Relaxed point defects in BaIn2Te4 (I422)

Each is one defect in a periodic cell, named by the atoms that it adds and removes. Nearby atoms may have rearranged, and its site needn't be the most stable one. Unless it was free, the lattice is the bulk crystal's, which may come from another functional.

Te in place of one Ba atom (Ba7In16Te33, charge +4), relaxed in r2SCAN+rVV10:
56
Lattice="8.5704 -8.5704 7.121 8.5704 8.5704 7.121 -8.5704 -8.5704 7.121" pbc="T T T"
In 4.063 -0.039 3.583
Ba 4.457 -4.361 3.858
Te 1.554 -5.787 5.346
Te -1.539 -2.704 5.28
Te 5.666 1.604 5.278
Te 2.735 -1.645 5.435
Ba -0.001 -8.469 7.132
In 8.56 -4.341 7.115
In -0.017 -4.224 7.109
In 4.262 -0.004 7.134
Ba 8.579 -0.009 7.127
In 8.516 3.899 7.085
In -4.456 -8.633 7.205
Te 8.624 7.7 7.166
Te 10.084 5.688 8.679
Te 2.992 -6.968 8.751
Te 10.081 -2.681 8.832
Te 2.709 1.668 8.801
Te 6.069 -10.063 8.877
Te -6.327 -7.348 8.874
Te -1.574 -5.769 8.899
Te 1.551 -2.719 8.913
Te -2.847 -10.089 8.96
Te 7.109 -5.851 8.96
Te 5.756 -1.432 9.039
Te 7.011 2.58 9.001
In 0.062 -4.295 10.649
In 0.113 -12.632 10.681
In 4.47 -8.435 10.661
Ba 4.297 -4.25 10.71
In 8.481 -4.072 10.669
In 4.08 0.148 10.692
In 8.513 4.251 10.694
Te 2.816 -10.008 12.34
Te 1.456 -14.426 12.402
Te 1.528 -5.99 12.351
Te 10.006 -5.733 12.412
Te 11.416 -1.5 12.417
Te 14.847 1.294 12.448
Te -1.49 -11.231 12.502
Te 5.873 -6.908 12.526
Te 6.978 -2.581 12.495
Te 2.519 -1.507 12.479
Te -1.482 -2.786 12.624
Te 5.56 1.61 12.607
In 4.318 -8.549 14.216
Ba 8.575 -8.531 14.236
In 8.57 -4.143 14.231
In 13.05 -0.035 14.151
Te 5.827 -10.184 15.94
Te 10.179 -2.587 15.957
Te 2.899 -6.926 16.05
Te 7.152 -5.724 16.069
Ba 4.131 -12.899 17.55
In 4.472 -8.573 17.776
Ba 12.851 -4.237 17.759

Te in place of one Ba atom (Ba7In16Te33, charge -2), relaxed in r2SCAN+rVV10:
56
Lattice="8.5704 -8.5704 7.121 8.5704 8.5704 7.121 -8.5704 -8.5704 7.121" pbc="T T T"
Te -1.472 -2.762 5.223
Te 2.749 -1.462 5.197
Te 1.58 -5.86 5.38
Te 5.893 1.561 5.405
In 4.478 -8.532 7.127
In 8.486 -4.483 7.07
In -0.042 -4.303 7.076
In 4.253 -0.006 7.081
Ba 8.559 -0.096 7.19
Te 6.444 -5.506 8.707
Te -5.51 -6.938 8.794
Te -1.622 -5.847 8.839
Te 2.704 1.597 8.797
Te 10.279 5.649 8.825
Te -2.661 -10.207 8.863
Te 2.756 -7.035 8.853
Te 10.017 -2.916 8.889
Te 1.484 -2.764 8.861
Te 5.742 -1.522 8.909
Te 7.044 2.73 8.888
Te 5.948 -10.045 8.976
Te 9.105 -7.86 8.965
In 8.271 -4.416 10.535
In 4.25 -8.593 10.648
In 4.195 0.045 10.649
In 8.706 4.221 10.606
In -4.076 -8.566 10.652
In -0.087 -4.313 10.653
Ba 4.308 4.283 10.675
Ba 4.102 -4.212 10.828
Ba 12.845 -4.233 10.831
Te 9.943 -5.849 12.307
Te 1.495 -14.485 12.396
Te -1.495 -11.312 12.386
Te 2.701 -10.147 12.427
Te 1.448 -5.915 12.401
Te -1.504 -2.707 12.432
Te 7.001 -2.698 12.429
Te 2.567 -1.416 12.404
Te 5.837 1.526 12.415
Te 14.52 1.471 12.36
Te 5.747 -7.022 12.463
Te 11.37 -1.518 12.511
Ba 8.535 -8.571 14.111
In 4.35 -0.193 14.128
In 4.251 -8.633 14.215
In -0.004 -4.273 14.203
In 8.572 -4.263 14.165
Ba 8.594 -0.003 14.225
Te 10.159 -2.745 15.943
Te 5.803 -10.174 15.974
Te 2.726 -7.084 15.999
Te 7.041 -5.804 15.966
In 4.303 -8.577 17.784
Ba 4.347 -4.356 17.828
In 8.651 -4.295 17.756

Te in place of one Ba atom (Ba7In16Te33, charge -4), relaxed in r2SCAN+rVV10:
56
Lattice="8.5704 -8.5704 7.121 8.5704 8.5704 7.121 -8.5704 -8.5704 7.121" pbc="T T T"
Ba 4.279 -4.269 3.566
Te -1.484 -2.755 5.261
Te 2.736 -1.505 5.34
Te 1.566 -5.885 5.425
Te 5.841 1.575 5.402
In -4.449 -8.563 7.122
In -0.049 -4.312 7.122
In 4.278 -0.017 7.143
In 4.455 -8.468 7.174
In 8.58 -4.397 7.158
Ba 8.544 -0.001 7.171
Te -1.746 -5.952 8.629
Te 6.344 -9.749 8.832
Te 6.981 2.851 8.824
Te -2.792 -10.095 8.899
Te 2.69 -7.114 8.942
Te 1.447 -2.825 8.941
Te 10.101 -2.763 8.948
Te 5.825 -1.613 8.877
Te 2.737 1.535 8.893
Te -5.862 -6.998 8.977
Te 7.035 -5.833 8.983
Te 10.175 5.79 9.011
In 4.165 -9.019 10.637
In 0.015 -12.834 10.702
Ba 4.288 -12.751 10.729
In -4.267 -8.501 10.69
In -0.277 -4.492 10.669
Ba 4.224 -4.388 10.688
Ba -4.186 -4.227 10.707
In 8.518 -4.242 10.724
In 4.318 -0.039 10.677
In 12.701 0.111 10.686
In 8.653 4.158 10.662
Te 14.338 1.629 12.33
Te 1.533 -14.427 12.412
Te 5.778 -7.175 12.392
Te -1.233 -2.424 12.356
Te 2.721 -1.549 12.393
Te -1.558 -11.342 12.499
Te 1.492 -5.888 12.469
Te 10.1 -5.813 12.508
Te 6.941 -2.726 12.519
Te 11.394 -1.55 12.54
Te 5.779 1.543 12.481
Te 2.559 -10.324 12.778
In 4.239 -8.615 14.202
In 0.07 -4.109 14.188
Te 16.957 -0.174 14.192
Ba 8.566 -0.011 14.234
Ba 8.525 -8.581 14.258
In 8.544 -4.265 14.25
Te 2.691 -6.968 15.906
Te 7.02 -5.805 16.023
Te 10.118 -2.717 16.015
Te 5.79 -10.038 16.093

Te in place of one Ba atom (Ba7In16Te33, charge +1, atomic moments summing to 0.6 μB), relaxed in r2SCAN+rVV10:
56
Lattice="8.5704 -8.5704 7.121 8.5704 8.5704 7.121 -8.5704 -8.5704 7.121" pbc="T T T"
Te -0.002 -0.015 1.905
Te 1.527 -5.855 5.321
Te -1.566 -2.763 5.298
Te 2.75 -1.565 5.322
Te 5.845 1.528 5.302
In -0.048 -4.312 7.091
Ba 0.003 0.002 7.067
In 4.321 -0.043 7.092
In 8.444 4.435 7.052
Te 2.794 -7.006 8.809
Te 1.508 -2.772 8.847
Te 10.143 -2.821 8.821
Te 2.765 1.523 8.821
Te 6.984 2.796 8.828
Te -2.815 -10.154 8.851
Te 5.893 -10.06 8.924
Te -5.93 -7.113 8.89
Te 7.092 -5.926 8.919
Te -1.599 -5.849 8.874
Te 5.845 -1.577 8.903
Te 10.033 5.903 8.897
In -0.052 -4.283 10.648
In 4.252 -0.031 10.648
Ba -4.271 -12.848 10.684
In -4.274 -8.594 10.674
In 4.227 -8.545 10.671
Ba 4.247 -4.279 10.685
In 8.606 -4.268 10.674
Ba 12.854 -4.256 10.702
In 8.541 4.234 10.668
Ba 4.271 4.254 10.685
Te -1.523 -2.575 12.338
Te 2.563 -1.518 12.341
Te 1.472 -14.595 12.366
Te 2.705 -10.122 12.424
Te 5.788 -7.017 12.443
Te 7.026 -2.719 12.398
Te 14.545 1.491 12.373
Te -1.521 -11.403 12.487
Te 10.129 -5.8 12.47
Te 1.489 -5.749 12.507
Te 11.361 -1.512 12.477
Te 5.727 1.501 12.506
In 0.073 -13.013 14.18
Ba -0.01 -8.575 14.225
In 4.249 -8.572 14.214
In 8.559 -4.245 14.217
In 4.13 -0.132 14.177
Ba 8.552 0.006 14.228
In 12.984 0.053 14.178
Te 5.789 -10.093 15.997
Te 2.713 -6.985 15.974
Te 7.018 -5.807 15.963
Te 10.12 -2.727 16.014
In 4.261 -8.517 17.77
In 8.591 -4.321 17.773

Te in place of one Ba atom (Ba7In16Te33, charge +3, atomic moments summing to 0.6 μB), relaxed in r2SCAN+rVV10:
56
Lattice="8.5704 -8.5704 7.121 8.5704 8.5704 7.121 -8.5704 -8.5704 7.121" pbc="T T T"
In 4.094 -0.038 3.574
Ba 4.462 -4.358 3.818
Te -1.532 -2.701 5.275
Te 5.716 1.59 5.264
Te 1.554 -5.789 5.353
Te 2.746 -1.627 5.431
Ba -0.002 -8.493 7.135
In -0.016 -4.22 7.113
In 4.275 0.025 7.129
Ba 8.577 -0.025 7.125
In 8.509 3.901 7.083
In -4.418 -8.61 7.197
Te 8.641 7.728 7.179
Te 10.081 5.687 8.68
Te 2.924 -6.977 8.758
Te 2.711 1.657 8.822
Te -2.838 -10.103 8.95
Te 6.043 -10.052 8.87
Te -6.298 -7.345 8.865
Te -1.578 -5.765 8.899
Te 7.081 -5.842 8.934
Te 1.547 -2.714 8.92
Te 10.084 -2.701 8.851
Te 5.758 -1.442 9.023
Te 6.993 2.593 8.995
Ba 4.273 -12.809 10.677
In 0.108 -12.706 10.675
In 4.427 -8.43 10.659
In 0.061 -4.295 10.656
Ba 4.301 -4.258 10.666
In 8.489 -4.136 10.672
In 4.123 0.152 10.696
In 8.512 4.239 10.692
Te 1.492 -14.421 12.426
Te 2.814 -10.015 12.359
Te 1.539 -5.976 12.356
Te 10.045 -5.724 12.438
Te 11.409 -1.505 12.423
Te 14.815 1.305 12.441
Te -1.485 -11.249 12.477
Te 5.869 -6.915 12.505
Te 6.98 -2.603 12.477
Te 2.55 -1.502 12.487
Te -1.471 -2.769 12.627
Te 5.631 1.604 12.598
In -0.009 -12.907 14.232
In 4.303 -8.514 14.221
Ba 8.575 -8.493 14.236
In 8.566 -4.15 14.234
In 13.022 -0.006 14.153
Te 5.813 -10.157 15.946
Te 7.107 -5.723 16.047
Te 10.177 -2.611 15.977
Te 2.831 -6.932 16.05
Ba 4.132 -12.885 17.61
In 4.432 -8.556 17.779

Te in place of one Ba atom (Ba7In16Te33, charge -3, atomic moments summing to 0.6 μB), relaxed in r2SCAN+rVV10:
56
Lattice="8.5704 -8.5704 7.121 8.5704 8.5704 7.121 -8.5704 -8.5704 7.121" pbc="T T T"
Ba 4.266 -4.26 3.55
In 4.292 0.066 3.566
Te -1.5 -2.753 5.269
Te 2.743 -1.511 5.348
Te 5.843 1.575 5.387
Te 1.575 -5.879 5.467
In -4.468 -8.577 7.134
In 4.408 -8.445 7.134
In 8.563 -4.418 7.129
In -0.053 -4.287 7.116
In 4.296 -0.008 7.136
Ba 8.552 -0.016 7.142
Ba -0.005 -8.568 7.15
Te 6.245 -9.833 8.77
Te -1.646 -5.863 8.814
Te -2.804 -10.097 8.895
Te 1.502 -2.779 8.899
Te 10.106 -2.774 8.889
Te 5.841 -1.587 8.886
Te 2.754 1.532 8.9
Te 6.988 2.766 8.873
Te 2.715 -7.089 8.957
Te -5.892 -7.018 8.978
Te 7.042 -5.843 8.987
Te 10.117 5.777 9.014
In 0.031 -12.833 10.686
Ba 4.281 -12.776 10.729
In 4.239 -8.908 10.651
In -0.081 -4.388 10.659
Ba 4.273 -4.345 10.693
In 8.533 -4.228 10.702
Ba 12.867 -4.245 10.699
In 4.309 -0.049 10.692
In 12.714 0.095 10.675
In 8.645 4.128 10.69
Te 14.336 1.629 12.318
Te 1.516 -14.451 12.398
Te 5.793 -7.13 12.422
Te -1.456 -2.677 12.379
Te 2.693 -1.551 12.391
Te -1.556 -11.354 12.482
Te 1.499 -5.869 12.472
Te 10.103 -5.802 12.503
Te 6.977 -2.697 12.5
Te 11.347 -1.521 12.521
Te 5.764 1.532 12.51
Te 2.619 -10.274 12.683
In 4.258 -8.614 14.216
Ba 8.533 -8.562 14.249
In 0.018 -4.188 14.243
In 8.558 -4.244 14.244
Te 16.948 -0.175 14.206
Te 2.69 -6.982 15.907
Te 7.021 -5.782 16.008
Te 10.141 -2.707 16.007
Te 5.794 -10.06 16.084

Te in place of one In atom (Ba8In15Te33, charge +3), relaxed in r2SCAN+rVV10:
56
Lattice="8.5704 -8.5704 7.121 8.5704 8.5704 7.121 -8.5704 -8.5704 7.121" pbc="T T T"
In 4.215 -0.024 3.642
Ba 4.355 4.288 3.699
Te 1.483 -5.848 5.33
Te -1.566 -2.716 5.287
Te 2.724 -1.597 5.398
Te 5.777 1.528 5.401
In -4.489 -8.003 6.994
In -0.056 -4.274 7.096
Ba 0.038 0.004 7.094
Ba 0.005 -8.559 7.155
Ba 8.517 -8.622 7.193
Te 8.406 -4.363 7.205
In 4.261 -0.048 7.178
Te 2.728 -6.941 8.76
Te 5.744 -10.076 8.859
Te -1.583 -5.842 8.883
Te 10.028 -2.848 8.909
Te 1.509 -2.74 8.88
Te 5.889 -1.579 8.899
Te 7.076 2.733 8.857
Te 10.136 5.838 8.905
Te 2.724 1.489 9.024
Te -5.93 -6.987 9.071
Te -2.56 -10.225 9.326
Te 7.038 -6.189 9.573
Ba 4.357 4.298 10.529
In 4.111 -8.532 10.574
In -0.003 -4.318 10.649
Ba 4.215 -4.193 10.665
In 4.363 -0.051 10.705
Ba 12.761 4.194 10.676
In 8.57 4.299 10.659
In 8.631 -4.284 10.922
Te -1.616 -11.051 11.911
Te 5.867 -6.937 12.183
Te 2.66 -10.182 12.327
Te 11.264 -1.459 12.251
Te 1.565 -5.824 12.429
Te -1.482 -2.716 12.437
Te 5.933 1.609 12.399
Te 1.477 -14.324 12.547
Te 6.986 -2.704 12.524
Te 14.444 1.568 12.453
Te 10.241 -5.782 12.644
Te 2.879 -1.473 12.668
In 12.819 0.012 14.138
In 4.309 -9.002 14.189
Ba -0.001 -8.533 14.169
In 0.046 -4.271 14.22
In 8.514 -4.267 14.284
Te 2.959 -7.069 15.705
Te 7.025 -5.89 16.013
Te 10.179 -2.742 15.965
Te 5.939 -10.192 16.067
In 4.372 -8.502 17.702
In 8.612 -4.318 17.677

Te in place of one In atom (Ba8In15Te33, charge +2, atomic moments summing to 0.6 μB), relaxed in r2SCAN+rVV10:
56
Lattice="8.5704 -8.5704 7.121 8.5704 8.5704 7.121 -8.5704 -8.5704 7.121" pbc="T T T"
In 4.198 0.04 3.657
Te 1.534 -5.836 5.349
Te -1.538 -2.735 5.313
Te 2.722 -1.569 5.407
Te 5.757 1.556 5.45
Ba 0.008 -8.565 7.12
In -0.014 -4.278 7.118
Te 8.522 -4.251 7.125
In 8.559 4.292 7.118
Ba 8.569 8.497 7.13
In -4.226 -8.556 7.214
In 4.243 -0.038 7.213
Te 5.762 -10.115 8.815
Te 2.735 -6.995 8.802
Te -5.849 -7.021 8.914
Te -1.537 -5.842 8.901
Te 1.533 -2.736 8.906
Te 5.857 -1.552 8.946
Te 7.031 2.734 8.9
Te 10.103 5.828 8.912
Te 10.091 -2.677 9.04
Te -2.675 -10.099 9.15
Te 7.062 -5.934 9.064
Te 2.695 1.527 9.057
In 4.192 -8.582 10.591
Ba 4.349 4.304 10.642
Ba -4.208 -4.3 10.711
In 0.01 -4.303 10.671
Ba 4.227 -4.254 10.704
In 8.571 4.267 10.684
Ba 12.79 4.252 10.652
In 8.589 -4.31 10.817
In 4.347 -0.009 10.762
Te -1.547 -11.184 12.211
Te 11.252 -1.527 12.247
Te 5.878 -7.043 12.259
Te 1.488 -14.44 12.404
Te 2.706 -10.122 12.425
Te -1.523 -2.731 12.431
Te 14.42 1.547 12.433
Te 1.546 -5.825 12.469
Te 10.169 -5.832 12.536
Te 6.993 -2.738 12.482
Te 5.845 1.569 12.532
Te 2.813 -1.545 12.567
In 4.341 -8.618 14.141
In 12.815 -0.001 14.141
Ba 8.577 -8.562 14.237
Ba 0.002 -8.495 14.224
In 8.554 -4.277 14.243
Te 2.813 -7.024 15.885
Te 5.848 -10.141 15.967
Te 6.97 -5.834 15.974
Te 10.151 -2.744 15.981
In 4.347 -8.535 17.706
In 8.568 -4.308 17.67

Ba in place of one Te atom (Ba9In16Te31, charge +2), relaxed in r2SCAN+rVV10:
56
Lattice="8.5704 -8.5704 7.121 8.5704 8.5704 7.121 -8.5704 -8.5704 7.121" pbc="T T T"
In 4.207 0.009 3.555
Te -1.53 -2.765 5.282
Te 5.785 1.602 5.282
Te 1.525 -5.883 5.381
Te 2.79 -1.585 5.369
Ba -8.54 -8.565 7.12
In -0.061 -4.296 7.12
Ba 0.021 -0.015 7.103
In 4.332 0.016 7.091
In 8.583 -4.223 7.427
Ba 0.014 -8.635 7.62
Te 5.802 -10.206 8.839
Te -5.769 -7.01 8.811
Te 1.597 -2.776 8.821
Te 7.104 2.703 8.827
Te 2.793 -7.033 8.913
Te 6.918 -6.028 8.912
Te -1.567 -5.801 8.947
Te 5.939 -1.526 8.854
Te 2.79 1.512 8.883
Te 10.176 5.81 8.9
Te -2.767 -10.176 9.006
In 8.755 -4.308 10.339
Ba 4.395 -4.286 10.622
In 0.053 -4.232 10.649
In 4.372 -8.609 10.652
Ba 12.833 -4.282 10.747
In 4.288 -0.038 10.675
Ba 8.591 0.009 10.681
Ba 4.338 4.201 10.673
In 8.615 4.287 10.658
Te 10.108 -5.883 12.335
Te 7.187 -2.794 12.31
Te 2.783 -10.217 12.368
Te 1.656 -5.765 12.394
Te 2.798 -1.611 12.439
Te 11.284 -1.556 12.443
Te 14.414 1.506 12.417
Te -1.546 -11.445 12.54
Te 5.825 -7.065 12.496
Te -1.503 -2.753 12.458
Te 5.901 1.465 12.496
Te 1.598 -14.303 12.684
Ba 0.011 -8.541 13.606
In 4.303 -8.71 14.175
In 0.103 -4.275 14.198
In 8.666 -4.341 14.178
In 12.876 0.006 14.228
In 4.326 -0.119 14.255
Te 2.69 -7.179 15.93
Te 5.801 -10.227 15.998
Te 7.072 -5.829 15.99
Te 10.163 -2.87 16.062
In 4.351 -8.615 17.766
Ba 4.287 -4.367 17.802
In 8.609 -4.39 17.884

Ba in place of one Te atom (Ba9In16Te31, charge +4), relaxed in r2SCAN+rVV10:
56
Lattice="8.5704 -8.5704 7.121 8.5704 8.5704 7.121 -8.5704 -8.5704 7.121" pbc="T T T"
In 4.175 -0.041 3.523
Ba 4.286 4.268 3.6
Te 5.756 1.57 5.243
Te -1.506 -2.714 5.263
Te 1.545 -5.851 5.357
Te 2.794 -1.628 5.368
In 7.954 -4.628 6.787
In -0.06 -4.277 7.09
In 4.344 -0.029 7.08
Ba 0.059 -0.053 7.182
Ba 0.018 -8.559 7.647
Te 5.863 -10.137 8.843
Te -5.816 -7.017 8.816
Te 6.865 -6.074 8.823
Te 1.58 -2.771 8.819
Te 6.02 -1.553 8.808
Te 7.135 2.704 8.8
Te -2.773 -10.183 8.936
Te 2.832 -6.98 8.862
Te -1.592 -5.773 8.906
Te 2.852 1.486 8.919
Te 10.186 5.821 8.865
In 4.383 -8.552 10.615
In 0.031 -4.245 10.632
Ba 4.291 -4.207 10.595
Ba 4.431 4.212 10.632
In 8.627 4.32 10.638
In 4.384 -0.057 10.661
Ba 8.607 0.061 10.684
In 8.056 -5.377 11.186
Te -1.581 -11.288 12.218
Te 2.821 -10.177 12.327
Te 7.243 -2.882 12.271
Te 1.664 -5.756 12.362
Te -1.531 -2.781 12.447
Te 2.827 -1.588 12.408
Te 11.309 -1.536 12.422
Te 14.457 1.535 12.397
Te 5.795 -6.97 12.502
Te 5.936 1.464 12.5
Te 1.593 -14.279 12.634
Te 10.304 -5.965 12.606
Ba 0.006 -8.475 13.571
Ba 0.091 -0.1 14.127
In 4.335 -8.825 14.21
In 0.121 -4.274 14.173
In 4.312 -0.08 14.242
In 12.904 0.013 14.205
In 8.744 -4.245 14.265
Te 2.732 -7.186 15.865
Te 7.112 -5.802 15.954
Te 10.296 -2.767 16.037
Te 5.875 -10.201 16.058
Ba 4.265 -4.365 17.697
In 8.714 -4.351 17.735
In 4.338 -8.589 17.752

Ba in place of one Te atom (Ba9In16Te31, charge +3, atomic moments summing to 0.5 μB), relaxed in r2SCAN+rVV10:
56
Lattice="8.5704 -8.5704 7.121 8.5704 8.5704 7.121 -8.5704 -8.5704 7.121" pbc="T T T"
In 4.197 -0.005 3.56
Ba 4.306 4.286 3.641
Te -1.527 -2.748 5.288
Te 5.78 1.588 5.283
Te 1.539 -5.856 5.393
Te 2.799 -1.604 5.381
In -0.059 -4.279 7.126
Ba 0.016 -0.041 7.132
In 4.34 -0.004 7.1
In 8.363 -4.355 7.224
Ba 0.027 -8.588 7.655
Te -5.786 -7.002 8.83
Te 1.597 -2.764 8.835
Te 7.111 2.71 8.827
Te 5.841 -10.157 8.85
Te 2.833 -6.999 8.887
Te 6.881 -6.055 8.888
Te -1.57 -5.786 8.949
Te 5.979 -1.531 8.855
Te 2.812 1.513 8.895
Te 10.182 5.818 8.902
Te -2.763 -10.172 8.997
In 8.61 -4.593 10.532
Ba 4.337 -4.263 10.649
In 4.363 -8.586 10.657
In 0.055 -4.231 10.655
In 4.326 -0.028 10.677
Ba 8.593 0.073 10.705
Ba 4.369 4.222 10.659
In 8.618 4.304 10.664
Te 7.211 -2.807 12.291
Te -1.575 -11.384 12.437
Te 2.78 -10.204 12.356
Te 10.19 -5.906 12.437
Te 1.659 -5.761 12.4
Te 2.811 -1.587 12.438
Te 11.279 -1.555 12.438
Te 14.433 1.493 12.391
Te 5.823 -7.047 12.509
Te -1.505 -2.762 12.466
Te 5.9 1.484 12.514
Te 1.592 -14.296 12.662
Ba 0.013 -8.509 13.611
In 4.303 -8.719 14.175
In 0.112 -4.272 14.205
In 8.681 -4.314 14.208
Ba 0.057 -0.055 14.188
In 12.889 -0.004 14.21
In 4.323 -0.097 14.269
Te 2.692 -7.177 15.924
Te 5.803 -10.227 15.996
Te 7.079 -5.819 15.977
Te 10.197 -2.836 16.051
In 4.339 -8.624 17.756
Ba 4.264 -4.377 17.77
In 8.627 -4.367 17.834

Ba in place of one Te atom (Ba9In16Te31, charge +1, atomic moments summing to 0.6 μB), relaxed in r2SCAN+rVV10:
56
Lattice="8.5704 -8.5704 7.121 8.5704 8.5704 7.121 -8.5704 -8.5704 7.121" pbc="T T T"
In 4.198 -0.004 3.545
Te -1.538 -2.784 5.291
Te 5.787 1.588 5.275
Te 1.504 -5.911 5.369
Te 2.77 -1.598 5.357
In 4.312 -8.553 7.119
In -0.059 -4.316 7.124
Ba 0.009 -0.029 7.128
In 4.302 0.023 7.076
In 8.706 -3.968 7.347
Ba 0.004 -8.655 7.628
Te 5.831 -10.183 8.844
Te -5.748 -7.014 8.79
Te 1.602 -2.808 8.832
Te 5.907 -1.527 8.835
Te 7.096 2.677 8.833
Te 2.806 -7.017 8.919
Te -1.574 -5.813 8.949
Te 7.096 -5.839 8.919
Te 2.777 1.514 8.882
Te 10.151 5.805 8.897
Te -2.774 -10.189 9.006
In 8.952 -4.122 10.415
Ba 4.469 -4.294 10.645
In 4.371 -8.609 10.652
In 0.047 -4.256 10.661
Ba 8.578 -0.094 10.665
In 4.269 -0.029 10.672
Ba 4.324 4.197 10.666
In 8.598 4.269 10.656
Ba 12.77 -4.309 10.758
Te -1.651 -11.406 12.37
Te 2.788 -10.224 12.362
Te 1.643 -5.797 12.408
Te 2.777 -1.607 12.433
Te 14.398 1.524 12.419
Te 5.84 -7.085 12.496
Te 10.139 -5.959 12.451
Te -1.51 -2.763 12.459
Te 7.131 -2.745 12.451
Te 11.283 -1.553 12.481
Te 5.915 1.461 12.468
Te 1.598 -14.318 12.606
Ba -0.02 -8.632 13.602
In 4.301 -8.717 14.178
In 8.662 -4.362 14.179
In 0.085 -4.297 14.2
In 4.356 -0.14 14.232
Ba 0.028 -17.071 14.252
Te 2.671 -7.215 15.943
Te 5.77 -10.262 16.011
Te 7.048 -5.852 15.979
Te 10.161 -2.877 16.058
In 4.345 -8.633 17.784
Ba 4.266 -4.375 17.768
In 8.58 -4.398 17.865

Ba in place of one In atom (Ba9In15Te32, charge -1), relaxed in r2SCAN+rVV10:
56
Lattice="8.5704 -8.5704 7.121 8.5704 8.5704 7.121 -8.5704 -8.5704 7.121" pbc="T T T"
Te 2.707 -1.526 5.223
Te -1.551 -2.753 5.326
Te 5.838 1.544 5.264
Te 1.558 -5.814 5.358
In 4.323 -0.075 7.006
Ba 0.006 -8.548 7.122
In -0.007 -4.275 7.119
Ba 8.455 -4.288 7.121
Ba 0.005 -0.005 7.122
In 8.562 4.295 7.117
In 4.327 -8.518 7.233
Te -2.828 -10.061 8.747
Te -5.842 -6.947 8.793
Te 5.839 -1.63 8.812
Te 2.821 1.483 8.761
Te -1.56 -5.813 8.891
Te 1.552 -2.753 8.899
Te 7.022 2.745 8.881
Te 10.111 5.824 8.895
Te 5.844 -10.113 8.993
Te 2.714 -7.038 8.992
Te 6.999 -6.156 9.344
Te 10.168 -2.501 9.266
Ba -4.245 -12.81 10.642
In -4.305 -8.529 10.579
In 4.294 -0.04 10.589
In 0.006 -4.298 10.676
Ba 4.334 -4.323 10.712
In 8.597 -4.311 10.72
Ba 12.828 -4.253 10.708
In 8.575 4.268 10.68
In 4.256 -8.601 10.775
In 12.852 0.052 10.773
Te -1.587 -10.994 12.02
Te 5.859 1.528 12.342
Te 2.721 -1.552 12.373
Te 2.725 -10.198 12.55
Te 1.546 -5.824 12.484
Te 10.15 -5.827 12.53
Te -1.542 -2.744 12.451
Te 7.026 -2.732 12.466
Te 5.741 -7.088 12.615
Te 11.387 -1.488 12.597
Te 14.41 1.627 12.56
In 4.245 0.06 14.115
Ba 0.011 -8.542 14.238
In 8.563 -4.269 14.24
Ba 0.01 -0.023 14.237
In 4.246 -8.656 14.36
Te 7.01 -5.825 15.979
Te 10.136 -2.728 15.982
Te 2.724 -7.018 16.084
Te 5.862 -10.089 16.157
In 8.574 -4.275 17.759
Ba 12.809 -4.311 17.771
Te 10.154 -6.073 19.213

In in place of one Te atom (Ba8In17Te31, charge +1), relaxed in r2SCAN+rVV10:
56
Lattice="8.5704 -8.5704 7.121 8.5704 8.5704 7.121 -8.5704 -8.5704 7.121" pbc="T T T"
In 4.208 -0.037 3.517
Ba 4.305 4.132 3.969
Te -1.561 -2.766 5.306
Te 2.697 -1.577 5.322
Te 5.747 1.471 5.344
Te 1.525 -5.848 5.353
In -4.24 -8.526 7.102
In -0.033 -4.293 7.125
Ba 0.012 -8.542 7.205
In 4.429 -8.538 7.164
In 4.232 -0.085 7.151
Te 2.877 -6.874 8.802
Te 7.038 2.723 8.836
Te -2.765 -10.123 8.893
Te -5.774 -6.933 8.879
Te -1.563 -5.82 8.932
Te 7.35 -5.491 8.869
Te 1.508 -2.717 8.893
In 10.47 -2.364 8.936
Te 5.924 -1.489 8.9
Te 2.715 1.502 8.903
Te 10.144 5.793 8.896
Te 5.994 -9.96 9.008
Te 10.783 0.752 9.149
Ba 4.418 -4.196 10.648
Ba 4.315 4.295 10.569
In 4.316 -8.423 10.652
In -0.001 -4.275 10.676
In 8.978 -4.141 10.748
In 4.338 0.04 10.683
In 8.563 4.246 10.654
Ba 12.813 4.247 10.699
In 12.902 -0.344 10.794
Te 2.611 -10.056 12.181
Te -1.652 -11.315 12.314
Te 14.447 1.425 12.282
Te 1.598 -5.773 12.445
Te 7.162 -2.686 12.401
Te 1.61 -14.268 12.496
Te -1.495 -2.683 12.456
Te 2.782 -1.51 12.45
Te 5.878 1.587 12.453
Te 10.104 -5.949 12.615
Te 5.671 -6.977 12.678
Te 11.396 -1.681 12.736
Ba -0.144 -8.54 13.808
In 3.941 -8.586 14.148
In 0.22 -12.409 14.163
Ba 8.497 -8.617 14.238
In 0.013 -4.273 14.225
In 8.501 -4.305 14.249
Ba 0.087 -17.009 14.253
Te 5.131 -10.617 15.799
Te 6.965 -5.892 16.016
Te 10.068 -2.778 16.023
In 8.543 -4.354 17.794
